Relaxed structures from a DFT study of interstitial H near the interface of SiO2 on 4H-SiC(1-100)

They can include metastable forms and reference structures, such as a clean host or a free molecule. Learned potentials proposed many of the starting structures, and made any amorphous part.

A periodic cell (C80H5O69Si112, charge -1), relaxed in r2SCAN:
266
Lattice="12.3112 0 0 0 10.0772 0 -0.1149 0.7693 25.09" pbc="T T T"
Si 7.611 5.171 0.184
Si 4.514 5.284 0.176
C 7.749 7.076 0.201
C 1.473 7.182 0.236
C 4.588 7.197 0.156
H 3.014 10.032 0.173
Si 1.464 5.292 0.31
Si 10.733 5.145 0.353
C 10.729 7.037 0.378
C 6.06 4.582 1.048
Si 6.077 2.697 1.134
Si 3.01 2.785 1.121
C 9.136 4.544 1.128
Si 3.037 7.765 1.131
Si 6.146 7.777 1.052
Si 9.166 2.699 1.224
Si 12.278 2.651 1.156
C 12.285 4.537 1.173
C 3.018 4.679 1.183
Si 9.197 7.762 1.2
Si 12.266 7.761 1.189
C 3.023 9.633 1.197
C 12.216 9.639 1.193
C 6.147 9.66 1.157
C 9.173 9.657 1.179
Si 1.48 0.197 2.044
Si 4.572 0.207 2.024
C 1.511 2.09 2.028
C 4.533 2.106 2.002
Si 7.643 0.194 2.089
Si 10.704 0.188 2.097
C 7.612 2.09 2.06
C 10.725 2.083 2.067
C 6.127 7.121 2.85
Si 6.088 5.222 2.875
Si 9.159 5.215 2.917
Si 3.024 5.254 2.949
C 3.032 7.142 2.917
C 9.186 7.112 2.948
C 12.266 7.104 2.946
Si 12.264 5.203 2.95
Si 1.492 2.709 3.817
Si 4.547 2.713 3.799
Si 7.624 2.709 3.823
Si 10.719 2.705 3.833
C 1.49 4.599 3.841
C 4.563 4.604 3.803
C 7.62 4.597 3.797
C 10.706 4.593 3.814
Si 1.492 7.75 3.83
Si 7.64 7.739 3.813
Si 10.726 7.735 3.841
Si 4.58 7.756 3.786
C 1.478 9.638 3.822
C 4.571 9.644 3.803
C 7.642 9.627 3.842
C 10.713 9.624 3.852
Si 3.024 0.188 4.706
Si 6.098 0.19 4.712
Si 9.176 0.184 4.732
Si 12.258 0.187 4.727
C 3.021 2.084 4.699
C 6.087 2.084 4.688
C 9.169 2.082 4.7
C 12.26 2.085 4.705
Si 1.48 5.228 5.621
Si 4.56 5.23 5.587
Si 7.628 5.229 5.585
Si 10.71 5.227 5.599
C 1.486 7.124 5.609
C 4.57 7.127 5.571
C 7.637 7.121 5.585
C 10.719 7.119 5.61
Si 3.016 2.707 6.479
Si 6.09 2.706 6.463
Si 9.168 2.707 6.474
Si 12.249 2.708 6.485
C 3.025 4.599 6.497
C 6.09 4.595 6.464
C 9.171 4.598 6.473
C 12.242 4.598 6.497
Si 3.031 7.746 6.492
Si 6.103 7.748 6.479
Si 9.175 7.745 6.491
Si 12.254 7.746 6.51
C 3.018 9.634 6.483
C 6.099 9.635 6.48
C 9.178 9.632 6.497
C 12.254 9.634 6.499
C 4.558 2.082 7.333
C 7.63 2.082 7.346
C 1.472 2.084 7.361
C 10.702 2.087 7.355
Si 1.479 10.267 7.391
Si 4.558 10.264 7.369
Si 7.638 10.265 7.376
Si 10.715 10.267 7.391
Si 6.087 5.227 8.241
C 6.111 7.12 8.245
Si 3.025 5.225 8.294
Si 9.171 5.233 8.26
Si 12.234 5.227 8.289
C 3.032 7.121 8.275
C 9.174 7.123 8.262
C 12.246 7.122 8.289
Si 1.461 2.702 9.143
Si 4.554 2.709 9.101
Si 7.622 2.707 9.123
Si 10.686 2.719 9.133
C 7.622 4.596 9.094
C 4.563 9.618 9.132
C 7.644 9.633 9.146
C 1.46 4.592 9.156
C 4.579 4.599 9.173
C 10.687 4.61 9.194
Si 1.486 7.748 9.171
Si 4.591 7.734 9.159
Si 7.641 7.75 9.157
Si 10.697 7.743 9.183
C 1.472 9.638 9.17
C 10.714 9.63 9.164
C 3.042 2.078 9.961
C 6.078 2.071 9.962
C 9.155 2.078 10.003
C 12.188 2.111 10.019
Si 3.036 10.247 10.044
Si 6.093 10.265 10.011
Si 9.182 10.272 10.046
Si 12.235 10.267 10.085
Si 7.617 5.231 10.849
Si 1.468 5.223 10.938
C 1.494 7.119 10.941
C 4.638 7.107 10.941
C 7.651 7.13 10.939
Si 4.617 5.21 11.002
Si 10.689 5.247 11.014
C 10.679 7.135 10.984
H 1.39 1.38 11.248
Si 6.035 2.669 11.727
Si 3.018 2.698 11.755
Si 9.174 2.676 11.781
Si 12.207 2.732 11.85
C 3.01 4.585 11.775
C 9.094 4.555 11.77
Si 3.087 7.698 11.8
Si 12.246 7.744 11.813
Si 6.146 7.8 11.847
C 3.057 9.562 11.822
C 6.106 9.671 11.777
C 9.193 9.685 11.834
C 6.188 4.546 11.861
C 12.235 4.627 11.925
Si 9.151 7.811 11.871
C 12.248 9.59 11.889
C 1.463 1.852 12.242
C 7.586 2.108 12.616
C 4.529 2.099 12.654
C 10.688 2.068 12.701
Si 1.537 10.188 12.737
Si 4.564 10.295 12.696
Si 7.622 10.326 12.669
Si 10.74 10.27 12.797
O 8.675 4.954 13.14
O 3.253 6.931 13.247
O 12.202 7.074 13.309
Si 7.135 4.438 13.53
Si 3.004 5.321 13.487
O 6.379 7.491 13.478
O 8.967 7.565 13.508
Si 0.078 5.48 13.621
H 10.649 2.486 13.717
O 7.332 2.828 13.872
H 4.611 9.802 14.089
O 1.558 5.24 14.198
O 1.694 9.606 14.23
O 7.603 9.726 14.19
Si 3.883 2.807 14.294
O 4.115 4.493 14.312
Si 7.655 8.099 14.341
O 10.835 9.806 14.376
O 2.373 2.5 14.457
O 11.39 5.101 14.835
O 6.636 5.077 14.89
O 4.788 2.28 15.536
Si 1.797 8.963 15.694
O 2.847 7.714 15.783
O 7.683 7.839 15.939
Si 11.229 9.411 15.903
O 0.266 8.501 16.027
Si 11.454 4.706 16.401
Si 6.224 5.184 16.446
O 11.086 3.133 16.502
O 5.204 6.45 16.529
O 9.987 8.705 16.636
O 2.348 10.094 16.734
O 11.572 0.636 16.778
Si 4.059 7.523 16.857
Si 4.426 2.882 16.983
O 3.112 3.825 17.116
O 0.612 4.917 17.085
O 7.662 5.29 17.124
O 4.687 9.027 17.113
O 10.337 5.52 17.233
Si 8.533 8.371 17.25
O 5.626 3.922 17.274
Si 11.782 2.041 17.468
O 1.02 2.41 17.729
Si 3.65 10.165 17.706
Si 1.668 3.896 17.798
O 4.274 1.564 17.931
Si 8.931 5.569 18.027
O 7.79 9.65 17.979
O 3.309 7.103 18.242
O 8.717 7.17 18.368
O 11.098 2.121 18.929
O 8.932 4.395 19.171
O 3.219 9.618 19.18
O 1.886 4.322 19.353
Si 8.039 10.224 19.506
Si 3.363 8.044 19.558
O 9.614 9.821 19.63
O 7.914 1.808 19.786
O 4.837 7.811 20.172
Si 8.596 3.266 20.316
O 11.711 8.171 20.335
Si 11.323 2.165 20.526
O 2.108 7.648 20.474
O 7.041 9.34 20.497
Si 10.696 9.389 20.745
Si 1.252 4.344 20.831
O 0.242 3.091 21.003
O 0.43 5.744 21.012
Si 0.632 7.353 21.05
O 11.565 0.649 21.066
O 9.945 2.8 21.091
Si 6.132 8.092 21.085
O 6.95 6.693 21.246
O 7.809 4.186 21.441
O 2.46 4.159 21.933
O 9.696 8.979 21.942
Si 7.813 5.655 22.161
O 9.253 6.431 22.356
O 0.614 7.886 22.567
O 5.506 8.352 22.552
Si 9.385 7.9 23.069
O 2.923 8.961 23.113
Si 2.736 4.514 23.485
Si 1.389 8.785 23.642
Si 4.46 8.931 23.616
O 7.309 5.474 23.707
O 0.749 10.299 23.684
O 4.937 10.503 23.739
O 4.083 5.428 23.754
O 7.623 0.902 23.858
O 10.473 0.87 23.89
O 1.444 5.421 23.899
O 8.006 8.25 23.901
H 10.677 5.498 24.034
O 10.658 8.133 24.052
Si 11.964 1.034 24.564
Si 6.147 1.123 24.555
Si 9.048 1.207 24.601
O 2.846 3.266 24.561
O 5.936 2.733 24.741
O -0.111 2.654 24.764
O 9.059 2.83 24.81

A periodic cell (C80H5O69Si112, charge -1), relaxed in r2SCAN:
266
Lattice="12.3112 0 0 0 10.0772 0 -0.1149 0.7693 25.09" pbc="T T T"
Si 7.627 5.166 0.184
Si 4.532 5.276 0.171
C 7.768 7.071 0.202
C 1.492 7.178 0.232
C 4.609 7.19 0.155
H 3.037 10.026 0.173
Si 1.481 5.287 0.306
Si 10.75 5.139 0.351
C 10.748 7.031 0.375
C 6.078 4.575 1.047
Si 6.098 2.69 1.139
Si 3.03 2.779 1.115
C 9.153 4.537 1.128
Si 3.058 7.758 1.13
Si 6.166 7.77 1.055
Si 12.298 2.645 1.158
Si 9.185 2.693 1.229
C 12.303 4.531 1.17
C 3.036 4.673 1.178
Si 9.217 7.755 1.201
Si 12.285 7.755 1.187
C 3.045 9.626 1.197
C 12.237 9.633 1.193
C 6.169 9.653 1.16
C 9.193 9.65 1.181
Si 1.502 0.19 2.044
Si 4.593 0.2 2.025
C 1.532 2.083 2.027
C 4.552 2.099 2.001
Si 7.665 0.186 2.094
Si 10.725 0.182 2.099
C 7.632 2.083 2.069
C 10.746 2.077 2.07
Si 3.044 5.245 2.946
Si 6.109 5.213 2.876
Si 9.179 5.207 2.919
Si 12.283 5.195 2.948
C 3.053 7.133 2.916
C 6.149 7.113 2.851
C 9.207 7.104 2.949
C 12.287 7.097 2.943
Si 1.516 2.701 3.818
Si 4.569 2.705 3.801
Si 7.646 2.7 3.834
Si 10.743 2.698 3.837
C 1.51 4.591 3.837
C 4.583 4.596 3.802
C 7.641 4.589 3.8
C 10.728 4.585 3.814
Si 1.513 7.742 3.828
Si 4.602 7.747 3.786
Si 7.662 7.73 3.818
Si 10.747 7.726 3.841
C 1.501 9.63 3.82
C 4.594 9.636 3.803
C 7.665 9.619 3.847
C 10.736 9.616 3.853
Si 3.047 0.179 4.705
Si 6.12 0.181 4.716
Si 9.2 0.175 4.737
Si 12.281 0.179 4.726
C 3.045 2.076 4.704
C 6.104 2.075 4.697
C 9.198 2.073 4.708
C 12.286 2.076 4.709
Si 1.5 5.219 5.618
Si 4.582 5.22 5.587
Si 7.65 5.218 5.592
Si 10.731 5.217 5.601
C 1.508 7.115 5.606
C 4.593 7.118 5.57
C 7.659 7.111 5.591
C 10.741 7.109 5.609
Si 3.04 2.7 6.486
Si 6.111 2.697 6.477
Si 9.202 2.698 6.485
Si 12.279 2.699 6.491
C 3.043 4.59 6.489
C 6.11 4.585 6.467
C 9.197 4.587 6.477
C 12.263 4.589 6.498
Si 3.054 7.736 6.488
Si 6.125 7.737 6.485
Si 9.2 7.734 6.498
Si 12.275 7.735 6.506
C 3.044 9.625 6.479
C 6.122 9.625 6.484
C 9.205 9.622 6.501
C 12.279 9.624 6.496
C 7.659 2.071 7.342
C 1.501 2.075 7.372
C 4.574 2.072 7.361
C 10.744 2.077 7.374
Si 1.506 10.258 7.384
Si 4.581 10.255 7.372
Si 7.663 10.254 7.379
Si 10.745 10.255 7.394
Si 6.109 5.211 8.249
Si 3.042 5.214 8.283
Si 9.191 5.215 8.27
Si 12.25 5.216 8.293
C 3.054 7.111 8.268
C 6.129 7.108 8.251
C 9.2 7.109 8.269
C 12.265 7.11 8.285
Si 4.575 2.699 9.14
Si 7.663 2.701 9.114
C 7.647 4.588 9.099
C 4.583 9.616 9.133
C 7.671 9.616 9.144
Si 1.493 2.692 9.159
Si 10.739 2.701 9.162
C 1.479 4.582 9.153
C 4.582 4.586 9.16
C 10.71 4.592 9.211
Si 1.506 7.739 9.152
Si 4.608 7.728 9.161
Si 7.663 7.732 9.166
Si 10.72 7.73 9.19
C 1.502 9.627 9.157
C 10.749 9.619 9.166
C 6.133 2.05 9.959
C 3.029 2.065 10.025
C 9.199 2.062 9.987
Si 3.053 10.246 10.036
Si 6.125 10.25 10.01
Si 9.21 10.256 10.042
C -0.038 2.081 10.068
Si -0.034 10.255 10.075
Si 1.476 5.226 10.924
Si 7.611 5.218 10.883
C 1.508 7.124 10.919
C 4.641 7.109 10.946
C 7.667 7.121 10.945
Si 4.641 5.202 10.981
Si 10.673 5.23 11.039
C 10.702 7.124 10.996
Si 6.112 2.693 11.703
Si 3.032 2.714 11.802
Si 9.201 2.663 11.763
C 6.171 4.544 11.802
C 9.071 4.536 11.816
C 3.019 4.6 11.768
Si -0.037 7.743 11.804
Si 3.087 7.722 11.775
C 3.071 9.598 11.807
C 6.124 9.656 11.775
C 9.222 9.654 11.825
Si 12.253 2.718 11.87
C 12.245 4.623 11.914
Si 6.159 7.779 11.855
Si 9.165 7.785 11.88
C -0.03 9.603 11.869
C 4.579 2.12 12.596
C 7.661 2.065 12.632
C 1.497 2.048 12.712
C 10.716 2.058 12.678
Si 1.545 10.222 12.684
Si 4.598 10.317 12.689
Si 7.656 10.288 12.659
Si 10.751 10.272 12.771
O 8.574 4.915 13.138
O 3.173 6.978 13.242
O -0.039 7.068 13.307
Si 3 5.369 13.446
O 6.368 7.471 13.487
O 8.98 7.532 13.515
Si 0.067 5.466 13.597
H 10.644 2.464 13.695
Si 7.097 4.174 13.755
O 7.863 2.66 13.963
O 1.432 2.37 14.139
Si 4.955 3.156 14.114
H 4.617 9.828 14.084
O 1.558 5.138 14.183
O 1.691 9.658 14.192
O 7.621 9.681 14.179
H 1.572 3.321 14.265
O 4.089 4.59 14.319
Si 7.658 8.049 14.346
O 10.823 9.815 14.348
O 11.366 5.074 14.791
O 7.005 5.145 15.084
O 4.317 2.253 15.337
Si 1.734 8.981 15.644
O 2.775 7.732 15.749
Si 11.19 9.421 15.874
O 7.667 7.817 15.959
O 0.215 8.499 15.962
Si 11.253 4.685 16.355
O 5.128 6.501 16.388
O 10.962 3.098 16.47
Si 6.165 5.247 16.46
O 9.958 8.713 16.606
O 2.235 10.104 16.714
O 11.535 0.624 16.782
Si 4.147 2.933 16.785
Si 4.016 7.578 16.791
O 2.867 3.918 16.954
O 5.418 3.901 16.971
O 9.998 5.448 17.014
O 4.614 9.1 17.02
O 0.353 4.955 17.158
Si 8.523 8.377 17.251
Si 11.683 2.042 17.457
O 7.274 5.381 17.603
Si 3.563 10.212 17.643
O 0.914 2.455 17.705
O 4.086 1.657 17.8
Si 1.497 3.965 17.787
O 7.783 9.661 17.98
Si 8.781 5.584 18.078
O 3.329 7.151 18.206
O 8.76 7.204 18.386
O 11.028 2.13 18.931
O 3.22 9.662 19.139
O 8.992 4.401 19.197
O 1.845 4.36 19.322
Si 3.371 8.089 19.526
Si 8.041 10.236 19.506
O 9.615 9.829 19.629
O 7.918 1.821 19.787
O 4.837 7.858 20.156
Si 8.602 3.273 20.329
O 11.719 8.187 20.326
O 2.111 7.681 20.434
Si 11.305 2.175 20.524
O 7.048 9.354 20.501
Si 10.7 9.399 20.74
Si 1.242 4.364 20.822
O 0.228 3.111 20.971
O 0.439 5.769 21.011
Si 0.646 7.378 21.036
O 11.572 0.661 21.055
O 9.937 2.797 21.125
Si 6.135 8.104 21.077
O 6.949 6.701 21.232
O 7.8 4.196 21.438
O 2.456 4.164 21.917
O 9.709 8.986 21.943
Si 7.811 5.666 22.155
O 9.254 6.438 22.344
O 5.516 8.347 22.548
O 0.637 7.902 22.554
Si 9.397 7.902 23.066
O 2.943 8.963 23.114
Si 2.745 4.512 23.473
Si 1.41 8.788 23.642
Si 4.479 8.928 23.619
O 4.094 5.423 23.745
O 7.316 5.483 23.704
O 0.771 10.302 23.685
O 4.96 10.499 23.741
O 7.644 0.897 23.859
O 10.493 0.865 23.892
O 1.456 5.419 23.893
O 8.021 8.249 23.904
H 10.689 5.493 24.03
O 10.674 8.124 24.047
Si 11.983 1.031 24.567
Si 6.17 1.117 24.558
Si 9.068 1.201 24.604
O 2.859 3.264 24.551
O 5.96 2.727 24.745
O -0.092 2.651 24.765
O 9.078 2.824 24.815

A periodic cell (C80H5O69Si112, charge -1), relaxed in r2SCAN:
266
Lattice="12.3112 0 0 0 10.0772 0 -0.1149 0.7693 25.09" pbc="T T T"
Si 7.618 5.164 0.184
Si 4.521 5.278 0.18
C 7.756 7.069 0.201
C 1.479 7.175 0.237
C 4.596 7.19 0.157
H 3.021 10.025 0.176
Si 1.47 5.284 0.312
Si 10.739 5.138 0.356
C 10.736 7.03 0.38
Si 6.084 2.69 1.139
Si 3.017 2.778 1.124
C 9.142 4.537 1.13
C 6.067 4.575 1.05
Si 3.044 7.758 1.133
Si 6.154 7.771 1.055
Si 12.284 2.643 1.16
Si 9.172 2.692 1.229
C 12.291 4.53 1.174
C 3.024 4.673 1.185
Si 9.204 7.754 1.202
Si 12.273 7.754 1.192
C 3.03 9.626 1.199
C 9.179 9.649 1.182
C 12.222 9.632 1.196
C 6.154 9.653 1.16
Si 1.486 0.19 2.047
Si 4.579 0.2 2.027
C 1.517 2.083 2.03
C 4.539 2.099 2.005
Si 7.65 0.186 2.094
Si 10.711 0.181 2.101
C 7.618 2.083 2.066
C 10.731 2.076 2.072
Si 6.095 5.214 2.878
Si 9.164 5.207 2.921
C 3.038 7.134 2.919
C 6.133 7.114 2.852
C 12.272 7.096 2.948
Si 3.03 5.246 2.951
Si 12.269 5.195 2.953
C 9.191 7.104 2.95
Si 1.498 2.701 3.821
Si 4.553 2.705 3.803
Si 7.63 2.701 3.83
Si 10.725 2.698 3.838
C 1.496 4.591 3.842
C 4.569 4.597 3.805
C 7.626 4.59 3.801
C 10.711 4.586 3.816
Si 1.498 7.742 3.832
Si 4.586 7.749 3.788
Si 7.646 7.732 3.817
Si 10.731 7.727 3.844
C 1.484 9.63 3.823
C 4.577 9.637 3.805
C 7.648 9.62 3.847
C 10.719 9.617 3.855
Si 3.03 0.18 4.708
Si 6.103 0.182 4.716
Si 9.182 0.177 4.738
Si 12.263 0.179 4.729
C 3.027 2.076 4.702
C 6.091 2.076 4.694
C 9.176 2.074 4.708
C 12.266 2.077 4.71
Si 1.484 5.22 5.623
Si 4.565 5.222 5.59
Si 7.633 5.221 5.59
Si 10.714 5.218 5.602
C 1.491 7.115 5.61
C 4.575 7.119 5.572
C 7.642 7.113 5.59
C 10.723 7.11 5.612
Si 3.019 2.699 6.483
Si 6.093 2.698 6.472
Si 9.176 2.699 6.485
Si 12.255 2.699 6.492
C 3.03 4.591 6.497
C 6.095 4.587 6.467
C 9.176 4.589 6.478
C 12.245 4.589 6.497
Si 3.037 7.737 6.493
Si 6.107 7.74 6.483
Si 9.181 7.738 6.497
Si 12.258 7.737 6.511
C 3.024 9.625 6.483
C 6.104 9.627 6.484
C 9.184 9.625 6.502
C 12.259 9.625 6.5
C 4.559 2.073 7.343
C 1.478 2.075 7.367
C 7.633 2.074 7.353
C 10.711 2.08 7.367
Si 1.484 10.258 7.391
Si 4.562 10.255 7.371
Si 7.642 10.257 7.38
Si 10.723 10.259 7.397
Si 6.09 5.218 8.244
C 6.114 7.112 8.25
Si 3.026 5.215 8.294
Si 9.177 5.222 8.266
Si 12.237 5.217 8.289
C 3.037 7.111 8.274
C 9.18 7.115 8.268
C 12.249 7.112 8.289
Si 4.547 2.698 9.114
Si 7.626 2.699 9.13
C 7.625 4.588 9.1
C 4.564 9.612 9.133
Si 1.462 2.683 9.157
Si 10.708 2.705 9.155
C 1.462 4.579 9.152
C 4.58 4.589 9.173
C 10.693 4.598 9.198
Si 1.489 7.74 9.165
Si 4.592 7.728 9.162
Si 7.645 7.742 9.161
Si 10.704 7.739 9.188
C 1.478 9.627 9.165
C 7.648 9.626 9.15
C 10.725 9.626 9.169
C 3.029 2.058 9.979
C 6.075 2.062 9.97
C 9.162 2.072 10.007
C 12.22 2.091 10.041
Si 3.03 10.24 10.042
Si 6.094 10.256 10.011
Si 9.19 10.266 10.047
Si 12.254 10.27 10.09
Si 1.461 5.218 10.928
Si 7.617 5.224 10.853
C 1.495 7.115 10.93
C 4.636 7.103 10.949
C 7.653 7.124 10.943
Si 4.612 5.203 10.996
Si 10.695 5.239 11.016
C 10.688 7.132 10.992
Si 6.03 2.664 11.729
Si 2.947 2.667 11.755
Si 9.184 2.672 11.783
C 3.007 4.571 11.75
C 9.094 4.552 11.775
Si -0.05 7.747 11.814
Si 3.075 7.7 11.793
C 3.051 9.568 11.81
C 6.106 9.666 11.779
C 9.195 9.68 11.833
Si -0.04 2.695 11.877
C 6.183 4.54 11.865
C 12.232 4.616 11.911
Si 6.149 7.793 11.85
Si 9.158 7.806 11.87
C 12.254 9.597 11.879
C 1.467 1.984 12.534
C 7.585 2.105 12.611
C 4.508 2.09 12.669
C 10.698 2.063 12.691
Si 1.524 10.267 12.679
Si 4.557 10.275 12.689
Si 7.627 10.323 12.665
Si 10.747 10.272 12.789
O 8.673 4.954 13.149
O 3.219 6.914 13.24
O -0.062 7.061 13.307
Si 2.985 5.307 13.445
Si 7.137 4.433 13.532
O 6.389 7.488 13.485
O 8.978 7.563 13.509
Si 0.078 5.46 13.602
H 10.67 2.475 13.709
O 7.333 2.822 13.87
H 1.93 2.236 14.131
H 4.604 9.785 14.085
O 1.555 5.137 14.176
O 1.71 9.632 14.184
O 7.606 9.729 14.188
Si 4.051 2.792 14.332
O 4.067 4.458 14.291
Si 7.669 8.103 14.338
O 10.84 9.796 14.367
O 11.405 5.118 14.844
O 2.612 2.3 14.873
O 6.58 5.045 14.886
O 4.997 2.403 15.575
Si 1.828 8.976 15.641
O 2.891 7.731 15.745
O 7.714 7.851 15.937
Si 11.262 9.411 15.888
O 0.301 8.502 15.993
Si 11.506 4.72 16.407
O 11.143 3.144 16.501
Si 6.274 5.206 16.462
O 5.251 6.472 16.543
O 11.629 0.647 16.743
O 10.025 8.72 16.65
O 2.372 10.087 16.713
Si 4.089 7.543 16.838
Si 4.517 2.931 17.03
O 7.763 5.295 17.027
O 3.185 3.854 17.139
O 0.679 4.922 17.064
O 4.718 9.045 17.094
Si 8.564 8.378 17.247
O 10.414 5.526 17.278
O 5.689 3.99 17.382
Si 11.837 2.042 17.456
O 1.077 2.42 17.713
Si 3.673 10.177 17.683
Si 1.725 3.906 17.798
O 4.313 1.573 17.903
Si 8.975 5.572 18.013
O 7.812 9.651 17.978
O 3.323 7.13 18.217
O 8.735 7.168 18.358
O 11.149 2.104 18.915
O 8.921 4.395 19.15
O 3.247 9.639 19.162
O 1.919 4.326 19.355
Si 3.377 8.063 19.539
Si 8.051 10.224 19.507
O 9.627 9.828 19.636
O 7.921 1.809 19.782
O 4.846 7.817 20.161
Si 8.604 3.269 20.303
O 11.722 8.177 20.335
Si 11.347 2.165 20.515
O 2.117 7.672 20.453
O 7.052 9.339 20.494
Si 1.273 4.348 20.83
Si 10.708 9.393 20.75
O 0.261 3.096 20.994
O 0.456 5.75 21
Si 0.649 7.361 21.041
O 11.577 0.654 21.073
O 9.964 2.809 21.059
Si 6.138 8.091 21.081
O 6.955 6.691 21.243
O 7.826 4.187 21.435
O 2.475 4.157 21.936
O 9.708 8.979 21.945
Si 7.821 5.654 22.158
O 9.261 6.432 22.351
O 5.51 8.349 22.547
O 0.63 7.882 22.561
Si 9.395 7.898 23.07
O 2.931 8.958 23.116
Si 2.745 4.508 23.489
Si 1.398 8.78 23.644
Si 4.469 8.926 23.618
O 7.319 5.47 23.705
O 0.755 10.292 23.686
O 4.946 10.497 23.742
O 4.092 5.422 23.757
O 7.63 0.896 23.861
O 10.479 0.864 23.893
O 1.452 5.414 23.901
O 8.014 8.245 23.902
H 10.681 5.492 24.035
O 10.668 8.125 24.054
Si 11.97 1.027 24.567
Si 6.155 1.116 24.559
Si 9.055 1.2 24.606
O 2.854 3.259 24.564
O 5.945 2.727 24.746
O -0.105 2.647 24.767
O 9.065 2.823 24.815
